Relaxed structures: amorphous Sb42As11Se47

A learned potential made each cell by melting and quenching, and DFT then relaxed it at 0 K.

A cell of the glass, with its volume free (As11Sb41Se46), relaxed in r2SCAN+rVV10:
98
Lattice="14.3841 0 0 0 14.3841 0 0 0 14.3841" pbc="T T T"
Se 12.017 5.123 0.261
Sb 9.741 3.785 0.535
As 5.965 5.311 0.526
Sb 1.808 6.542 0.529
Sb 13.734 13.396 0.725
Se 4.889 1.799 0.752
Se 2.018 3.957 0.9
Se 6.186 12.183 0.942
As 9.754 12.27 0.9
Sb 10.138 8.399 1.002
As 7.205 1.502 1.28
Sb 3.377 13.504 1.514
Se 1.363 0.555 2.434
Sb 13.358 4.346 2.393
Sb 7.152 6.882 2.385
Sb 2.56 10.709 2.414
Sb 4.079 3.678 2.466
Se 9.954 10.504 2.5
Se 14.378 11.123 2.556
Sb 13.559 8.585 2.76
Sb 7.209 13.653 2.806
As 8.873 4.811 2.872
Se 11.832 2.297 2.985
Se 1.427 7.271 3.078
Sb 7.049 2.972 3.526
Se 5.373 9.809 3.483
Se 11.961 6.039 3.849
Se 4.767 13.752 3.774
Se 11.317 13.556 3.971
Se 5.473 6.131 4.246
Sb 2.866 1.737 4.393
Sb 13.421 0.277 5.045
Se 8.659 1.546 4.998
Sb 10.455 3.468 4.981
Se 1.056 3.601 5.096
As 8.588 8.206 5.131
Se 13.297 9.056 5.33
Sb 7.159 10.508 5.267
Sb 3.676 8.76 5.386
Se 2.06 10.862 5.461
Sb 13.457 6.531 5.933
Sb 11.051 11.994 6.025
Se 4.678 2.831 6.516
Sb 2.908 4.8 6.464
Sb 6.692 6.923 6.48
Se 12.357 2.107 6.673
Sb 3.957 12.147 6.719
Se 7.97 4.667 6.761
Se 1.896 0.146 6.918
Se 13.355 12.75 6.952
Sb 10.222 8.606 7.23
As 5.384 9.853 7.201
Se 11.285 6.228 7.356
Se 9.626 13.566 7.562
Se 2.288 7.776 7.977
Se 5.968 14.103 7.974
Sb 3.547 1.266 8.43
Sb 11.615 0.502 8.625
Sb 1.006 9.847 8.624
Se 1.881 4.03 8.749
Se 8.447 8.035 9.058
Se 9.868 2.409 9.235
Sb 8.487 5.377 9.23
Se 2.767 11.897 9.154
As 6.644 12.118 9.27
Sb 13.452 5.293 9.812
Se 12.616 8.621 9.892
Se 6.034 5.75 9.986
Sb 7.496 0.049 10.388
As 13.417 2.627 10.404
Sb 2.958 5.778 10.478
Sb 5.608 3.086 10.581
Se 9.757 11.077 10.792
Sb 4.634 11.834 11.057
Se 13.991 12.003 11.105
Se 11.284 5.591 11.276
Se 4.997 9.241 11.351
Sb 0.214 9.353 11.387
Sb 11.004 2.999 11.514
Sb 10.538 8.745 11.628
Sb 11.222 13.091 11.681
Se 5.406 0.44 11.802
Se 0.659 6.132 11.752
Se 3.566 3.733 12.034
Se 1.939 0.731 12.186
Se 7.507 3.049 12.375
Sb 0.13 2.487 12.838
Se 9.037 14.199 12.816
Sb 1.323 12.753 12.961
Sb 8.051 5.47 13.126
Sb 7.922 11.705 13.353
Se 12.58 0.915 13.629
As 4.259 6.677 13.773
Se 8.211 8.859 13.754
As 12.139 9.371 13.78
Sb 4.789 9.283 13.956
As 11.773 11.789 13.972
Se 2.222 9.778 14.251

A cell of the glass, with its volume free (As11Sb43Se48), relaxed in r2SCAN+rVV10:
102
Lattice="14.5765 0 0 0 14.5765 0 0 0 14.5765" pbc="T T T"
Sb 1.954 0.525 0.269
Sb 12.398 7.328 0.301
Sb 11.235 13.557 0.351
Se 11.532 4.855 0.574
Sb 6.58 12.103 0.72
Sb 13.965 12.597 0.729
Se 1.767 8.051 0.768
Se 2.716 11.629 0.852
Se 12.042 1.443 0.956
Se 7.705 14.422 1.194
Se 10.866 8.453 2.015
As 0.902 2.049 2.18
Se 13.666 10.542 2.283
Se 8.917 2.807 2.381
Se 4.28 0.372 2.494
Sb 1.701 9.98 2.555
Sb 8.467 10.916 2.629
Sb 4.511 12.358 2.749
Sb 9.649 13.54 2.746
As 13.436 0.885 2.803
Se 5.232 8.87 2.814
Sb 8.712 6.948 2.865
Sb 4.375 6.337 3.246
Sb 6.589 2.929 3.54
Sb 10.389 4.622 3.479
As 14.349 4.673 3.835
Se 1.344 12.963 4.076
Sb 2.316 1 4.239
As 12.729 2.812 4.218
Se 3.593 3.542 4.329
Se 6.682 5.439 4.307
Sb 13.446 12.683 4.636
Se 7.043 11.683 4.701
Se 12.974 6.383 4.772
Se 8.926 8.03 5.242
Sb 5.881 9.38 5.302
Se 3.475 7.046 5.536
Sb 11.359 9.102 5.552
Se 0.107 3.116 5.677
Se 9.526 0.578 5.901
Se 9.487 4.315 6.098
As 3.978 11.106 6.145
Se 5.369 0.196 6.269
Sb 7.577 2.291 6.305
Se 10.313 11.391 6.279
Se 14.054 10.737 6.387
Sb 2.959 4.512 6.636
Sb 11.204 2.331 6.825
Se 13.201 14.252 6.861
Sb 12.561 5.523 7.432
Se 5.337 3.977 7.632
Sb 5.77 12.537 7.64
Sb 0.413 7.118 7.707
Sb 6.555 6.92 7.842
Se 2.248 1.857 7.879
As 2.678 9.906 7.874
Sb 12.298 12.007 7.901
As 11.378 7.906 8.014
Sb 1.846 12.472 7.98
Se 7.373 9.39 8.134
Sb 4.64 1.482 8.528
As 13.421 8.807 9.094
Sb 9.924 13.984 9.195
Se 8.441 6.091 9.435
Se 10.667 2.106 9.462
Se 3.985 13.155 9.481
Se 4.546 7.093 9.59
As 7.453 0.206 9.809
Se 14.19 2.305 9.785
Se 1.302 6.148 9.951
Sb 9.051 8.61 9.957
Sb 4.308 9.711 10.003
Se 0.225 12.572 10.018
Se 8.745 11.629 10.248
Sb 8.119 2.736 10.384
Se 12.096 5.253 10.365
Sb 1.605 1.205 10.956
Sb 13.786 7.05 11.216
Se 5.482 3.406 11.448
Se 11.234 13.915 11.498
As 2.2 9.299 11.649
Sb 10.963 11.315 11.562
Sb 12.941 3.039 11.9
Sb 2.378 3.854 12.032
Sb 6.263 6.262 11.963
Se 7.183 8.927 12.038
Sb 1.606 11.882 12.133
Sb 7.882 13.991 12.343
As 10.743 7.633 12.733
Se 8.698 1.915 12.844
Se 14.569 0.754 13.036
Se 5.334 14.503 13.041
Se 0.111 4.554 13.145
Sb 9.929 5.089 13.05
Se 13.946 11.06 13.211
Se 4.209 6.412 13.559
Sb 5.912 2.353 13.783
Sb 3.735 8.969 13.899
Se 9.907 11.068 13.957
Sb 8.761 8.639 14.195
Se 7.711 5.625 14.279
Se 3.192 2.867 14.371

A cell of the glass, with its volume free (As11Sb41Se46), relaxed in r2SCAN+rVV10:
98
Lattice="14.3208 0 0 0 14.3208 0 0 0 14.3208" pbc="T T T"
Sb 4.749 9.31 0.057
Se 4.75 2.656 0.211
Se 1.54 0.786 0.397
Se 13.491 6.135 0.425
Sb 10.257 4.427 0.452
Se 10.342 8.321 1.134
Se 13.231 10.048 1.061
Se 11.451 14.299 1.069
Se 7.673 13.695 1.28
Sb 3.77 4.673 1.548
Sb 8.878 10.408 1.508
Sb 1.204 8.935 1.564
Se 5.228 11.23 1.849
Se 6.438 5.122 2.026
Sb 13.301 2.031 2.069
Sb 6.652 2.446 2.062
Sb 14.176 12.303 2.071
Se 11.065 3.241 2.711
Sb 9.611 14.177 3.039
Se 0.656 4.009 3.244
Se 3.926 7.897 3.199
Se 1.695 10.906 3.262
Sb 3.593 14.14 3.464
Se 7.685 8.848 3.593
As 10.159 11.643 3.639
Sb 12.804 5.393 3.823
Se 4.301 2.345 3.889
Sb 5.405 9.907 4.046
As 12.363 12.703 4.049
Sb 7.932 5.803 4.137
Sb 12.23 8.798 4.12
Se 1.086 14.287 4.096
Se 0.047 7.43 4.695
Se 8.286 3.3 4.922
Sb 3.689 6.26 5.239
Se 6.866 14.115 5.247
Sb 1.371 2.485 5.415
Se 13.124 2.06 5.844
Sb 13.368 10.925 5.76
Se 10.558 7.705 5.919
As 6.247 6.804 6.013
Sb 4.502 13.103 6.095
Sb 6.148 2.422 6.186
As 12.08 4.18 6.159
Se 10.235 0.413 6.3
Sb 9.363 10.021 6.344
Sb 2.418 8.554 6.69
Se 1.645 4.423 7.266
Se 3.684 0.867 7.42
Se 11.487 11.059 7.539
As 6.358 5 7.623
Sb 13.756 5.716 7.609
Sb 8.393 13.396 7.55
Se 4.717 9.201 7.749
Se 2.053 11.865 7.671
Sb 11.859 0.221 8.337
Sb 8.92 5.256 8.441
As 7.446 1.386 8.539
Se 8.034 9.331 8.503
Se 1.108 8.464 9.036
Sb 4.197 5.758 9.134
Se 11.233 2.623 9.227
Se 5.815 12.324 9.192
Sb 1.261 13.856 9.211
Sb 11.656 8.073 9.299
Sb 3.631 10.809 9.495
Sb 5.21 0.492 9.792
As 9.061 7.599 9.765
Se 10.099 13.389 9.872
As 13.824 4.707 10.072
Se 14.086 12.019 10.253
Sb 9.194 1.811 10.581
Se 4.367 3.638 10.565
Sb 1.478 6.452 10.715
Se 8.433 4.393 10.812
Se 5.497 7.252 10.812
As 11.986 6.039 11.106
Se 11.735 9.885 11.203
Se 14.087 1.388 11.332
As 2.798 13.565 11.69
Sb 9.238 10.37 11.808
Se 6.647 0.311 12.228
Sb 13.253 13.421 12.289
Sb 2.177 1.783 12.382
Sb 5.747 5.282 12.483
Sb 13.649 7.595 12.501
Se 5.775 10.854 12.504
Se 11.637 3.136 13.022
Sb 9.421 7.739 13.072
Sb 4.952 13.15 13.415
Se 2.24 9.876 13.64
Sb 9.331 0.03 13.675
Se 3.465 6.055 13.739
Se 10.34 11.706 13.739
As 1.232 12.909 13.706
Se 7.019 7.444 13.89
Sb 13.963 3.683 14.024
Se 8.342 2.788 14.165

A cell of the glass, with its volume free (As11Sb43Se48), relaxed in r2SCAN+rVV10:
102
Lattice="14.5787 0 0 0 14.5787 0 0 0 14.5787" pbc="T T T"
Se 6.417 11.784 0.05
Sb 4.257 2.173 0.132
As 11.429 11.744 0.219
Se 0.929 11.28 0.258
Sb 7.727 5.912 0.504
Se 1.481 7.335 0.533
Sb 14.378 13.58 0.667
Sb 4.184 8.005 0.762
Se 6.905 8.25 1.1
Se 10.066 6.484 1.465
As 5.889 0.639 1.627
Se 9.187 2.568 1.703
Se 1.639 0.505 1.752
Sb 9.778 9.001 1.94
Se 12.967 2.27 2.123
Sb 4.437 4.314 2.05
Sb 1.688 5.178 2.108
As 12.461 8.966 2.225
Sb 10.921 0.651 2.256
Sb 13.412 6.426 2.51
As 4.437 13.469 2.514
Sb 6.343 11.569 2.667
Se 13.495 13.05 3.043
Se 8.655 12.797 3.09
Sb 1.106 8.69 3.237
Se 3.176 10.489 3.21
Sb 7.231 2.287 3.351
Sb 11.88 4.196 3.586
Se 3.24 2.731 3.887
Se 2.691 6.8 3.982
Sb 0.316 0.44 4.058
Se 6.618 6.025 4.471
Sb 6.916 8.546 4.945
Sb 12.293 9.798 4.871
As 4.419 14.299 4.887
Sb 8.05 14.534 4.935
As 10.607 0.518 5.048
Se 13.924 4.158 5.173
Se 11.198 7.522 5.269
Se 9.416 4.35 5.518
Se 2.169 13.692 5.549
Se 0.13 9.267 5.657
Sb 3.23 10.814 5.762
Se 5.393 12.3 5.913
Sb 3.73 4.069 6.084
Se 13.664 12.93 6.332
As 6.067 2.787 6.486
Se 4.811 8.605 6.491
Sb 9.277 8.992 6.739
Sb 10.241 2.346 6.947
Sb 7.308 5.138 6.853
Sb 11.247 12.763 7.108
Sb 13.023 3.028 7.333
Se 2.231 2.549 7.532
Se 1.784 6.519 7.693
Se 12.052 5.33 8.072
Se 7.71 10.864 8.149
Sb 14.206 7.831 8.393
Se 11.936 10.451 8.377
Se 7.444 0.008 8.791
Sb 5.335 10.114 8.807
Sb 14.361 13.888 8.847
Se 9.343 7.54 8.913
Sb 5.928 2.094 9.064
Sb 1.146 4.429 9.082
Se 11.746 14.391 9.102
Se 1.097 9.866 9.238
Se 3.249 13.804 9.578
Se 7.919 3.686 9.831
Sb 13.701 11.31 10.08
As 5.761 7.853 10.266
Sb 9.336 9.765 10.384
Se 3.307 4.39 10.588
Se 12.86 2.878 10.712
Sb 11.906 5.275 10.698
Sb 8.827 0.71 10.941
Se 14.14 6.776 10.922
As 3.464 8.33 11.09
Se 5.99 11.685 11.136
Sb 2.443 0.788 11.529
Sb 6.362 5.108 11.455
Sb 3.368 11.932 11.461
Se 14.576 14.566 11.65
Se 9.058 12.746 11.806
Sb 6.957 9.327 12.148
As 6.504 0.636 12.334
Sb 2.362 6.134 12.315
Se 8.399 6.282 12.545
Se 10.95 8.694 12.481
Sb 11.551 13.171 12.503
Se 3.675 9.501 13.195
Sb 13.07 2.329 13.292
Se 6.526 2.826 13.434
Se 3.384 13.728 13.354
Se 10.759 0.794 13.65
Se 11.426 4.295 13.845
Se 4.603 5.856 13.882
Se 0.624 4.1 13.969
As 9.745 10.081 14.003
Sb 13.415 5.996 14.17
Sb 13.351 9.941 14.345
Sb 7.728 14.037 14.461

A cell of the glass, with its volume free (As11Sb41Se46), relaxed in r2SCAN+rVV10:
98
Lattice="14.3085 0 0 0 14.3085 0 0 0 14.3085" pbc="T T T"
Se 10.145 1.803 0.478
Sb 3.653 8.012 0.724
Se 11.224 10.313 0.789
Sb 9.769 4.435 0.898
Se 2.121 10.127 0.947
Se 3.014 0.573 0.979
Sb 2.207 3.066 0.971
Sb 6.635 6.138 1.072
Sb 0.672 13.653 1.211
Sb 6.324 0.082 1.531
Sb 13.497 5.033 1.637
Se 13.195 7.593 1.606
Se 8.68 7.686 1.615
Se 13.507 1.494 1.699
Se 5.171 12.102 1.748
Sb 7.372 10.214 1.776
Se 8.677 13.454 2.003
Se 7.552 3.966 2.224
Se 2.227 6.606 2.463
Se 11.366 4.32 2.95
Se 5.241 9.043 3
Se 13.798 11.013 3.439
As 6.087 6.86 3.583
Se 11.422 13.282 3.707
As 3.898 5.806 4.048
As 8.408 10.716 4.233
Sb 10.58 9.117 4.288
Sb 1.781 10.25 4.336
As 1.759 14.291 4.263
Sb 3.521 2.051 4.443
Se 0.796 4.23 4.463
Sb 9.041 13.649 4.586
Se 9.483 2.035 4.684
As 5.685 0.552 4.949
Se 3.148 12.461 4.934
Se 9.566 7.05 5.449
As 13.582 7.389 5.55
Sb 13.495 2.494 5.593
Sb 7.189 2.747 5.63
Sb 12.931 12.221 5.583
As 3.135 7.473 5.696
Sb 6.131 10.364 5.661
As 0.77 0.479 6.475
Sb 11.591 5.861 6.499
As 11.324 10.309 6.593
Sb 1.181 5.845 6.675
Se 0.922 10.486 6.844
As 2.794 1.704 7.031
Se 6.845 8.359 7.194
Se 7.097 12.268 7.34
As 13.342 9.002 7.386
Se 4.969 4.58 7.464
Sb 5.096 0.053 7.581
Se 11.208 0.294 7.666
Sb 10.23 2.758 7.808
Se 13.506 3.543 7.929
Sb 4.589 7.091 7.924
Se 7.768 1.769 8.051
Se 4.015 10.278 8.186
Sb 3.03 12.601 8.778
Se 8.364 5.564 8.86
Sb 1.842 3.199 9.076
Se 1.338 7.665 9.182
Sb 11.533 6.901 9.271
Sb 6.24 10.893 9.432
Sb 9.92 9.328 9.453
Se 13.223 12.149 9.572
Sb 6.39 3.972 9.693
Se 0.531 1.081 9.94
Sb 11.471 13.998 10.145
Se 9.083 12.66 10.153
Se 10.962 3.018 10.392
Se 4.042 2.267 10.541
Se 4.968 12.909 10.564
Sb 13.968 6.533 10.784
Sb 9.729 5.232 11.036
Sb 3.337 8.613 11.076
Sb 12.016 10.447 11.069
Se 5.546 6.055 11.225
Se 1.892 10.731 11.427
Se 8.957 8.813 11.849
Sb 3.476 4.663 11.908
Sb 2.122 0.614 11.967
Sb 8.28 11.438 12.352
Sb 8.842 1.442 12.487
Se 7.68 3.713 12.489
Sb 13.748 8.776 12.611
Se 1.043 2.837 12.909
Se 5.2 9.661 12.939
Se 2.143 7.08 12.998
Se 0.065 13.363 13.01
Sb 10.931 12.074 13.27
Se 6.847 14.19 13.255
Se 12.435 4.576 13.523
Sb 3.506 11.546 13.467
Sb 12.679 1.921 13.557
Sb 11.309 7.895 14.021
Se 4.462 3.822 14.194

A cell of the glass, with its volume free (As11Sb43Se48), relaxed in r2SCAN+rVV10:
102
Lattice="14.5242 0 0 0 14.5242 0 0 0 14.5242" pbc="T T T"
Sb 7.356 2.97 0.138
Sb 6.241 8.66 0.104
Se 5.981 12.257 0.074
Se 9.373 10.441 0.157
Sb 0.73 1.847 0.282
Sb 4.882 0.109 0.531
As 4.32 10.545 0.579
Se 13.662 7.349 1.036
Se 3.135 3.317 1.216
Se 9.673 3.55 1.195
Se 2.775 7.505 1.161
Sb 11.657 1.39 1.839
Se 6.983 0.659 2.147
Se 6.208 4.649 2.212
Se 1.059 11.11 2.196
Se 13.382 3.339 2.321
Sb 13.321 9.769 2.301
Sb 8.272 6.177 2.498
Se 3.336 13.938 2.485
Sb 1.239 5.874 2.559
Se 6.55 8.289 2.67
Se 9.948 13.155 2.828
Sb 8.387 10.985 2.868
Se 10.196 9.168 3.306
Se 13.544 14.335 3.276
Sb 3.403 2.39 3.624
Sb 11.728 4.727 3.854
Sb 12.136 12.21 3.861
Sb 5.354 12.887 3.987
Sb 6.294 2.386 4.064
Se 0.295 7.487 4.403
As 3.021 4.96 4.521
Sb 2.463 9.742 4.696
Se 10.793 2.461 4.785
Se 8.597 5.708 5.013
Sb 13.28 1.72 5.408
Sb 8.913 8.271 5.551
Se 8.018 11.647 5.633
Se 5.69 0.254 5.715
Sb 4.853 6.653 5.694
Se 0.299 10.77 5.818
Se 3.923 11.676 5.769
Sb 1.136 13.275 5.949
Sb 13.669 5.581 6.028
Sb 9.378 13.773 6.257
As 1.672 1.993 6.523
As 1.612 4.484 6.484
Se 11.282 8.275 6.51
As 11.646 12.369 6.522
Se 3.282 8.4 6.788
As 13.281 14.115 7.033
Se 5.552 3.523 7.388
Se 12.997 3.341 7.797
Sb 3.987 1.426 7.98
Se 8.072 6.849 8.077
Sb 6.805 9.905 8.144
Sb 4.115 5.513 8.222
Sb 10.341 2.884 8.282
Sb 0.326 8.493 8.312
Se 2.027 13.568 8.426
Se 7.702 1.388 8.633
Se 6.109 12.415 8.586
Sb 0.458 1.27 8.888
Sb 10.29 7.823 8.924
Se 9.26 10.319 9.095
Sb 9.041 13.745 9.188
Se 2.189 10.031 9.277
Se 11.203 0.778 9.521
Se 2.473 3.027 9.719
Se 13.065 9.774 9.743
Se 1.025 6.565 9.981
Sb 13.127 5.633 10.087
Sb 6.022 6.582 10.319
Se 10.017 4.437 10.373
Se 5.648 9.165 10.357
Sb 0.425 11.343 10.623
Se 4.934 0.556 10.989
Sb 6.934 2.268 10.967
Sb 5.958 12.69 11.194
As 13.772 3.315 11.301
Se 10.813 12.048 11.696
Se 9.49 8.121 11.769
Se 3.449 12.183 11.804
Se 3.799 6.356 11.888
Sb 8.683 10.58 12.003
Sb 11.226 2.929 12.226
Sb 3.041 3.045 12.298
Se 12.657 7.014 12.3
Se 8.315 1.023 12.696
As 3.535 9.985 12.731
Se 2.024 0.677 12.88
Se 7.392 5.075 12.962
As 1.072 10.049 12.956
As 0.639 4.072 13.199
Sb 0.591 7.236 13.395
Sb 9.085 6.803 13.938
Se 12.744 0.832 14.033
Sb 11.503 5.186 14.061
Sb 10.762 12.653 14.299
Sb 4.729 6.118 14.368
As 12.7 10.839 14.385
Sb 0.474 12.188 14.45
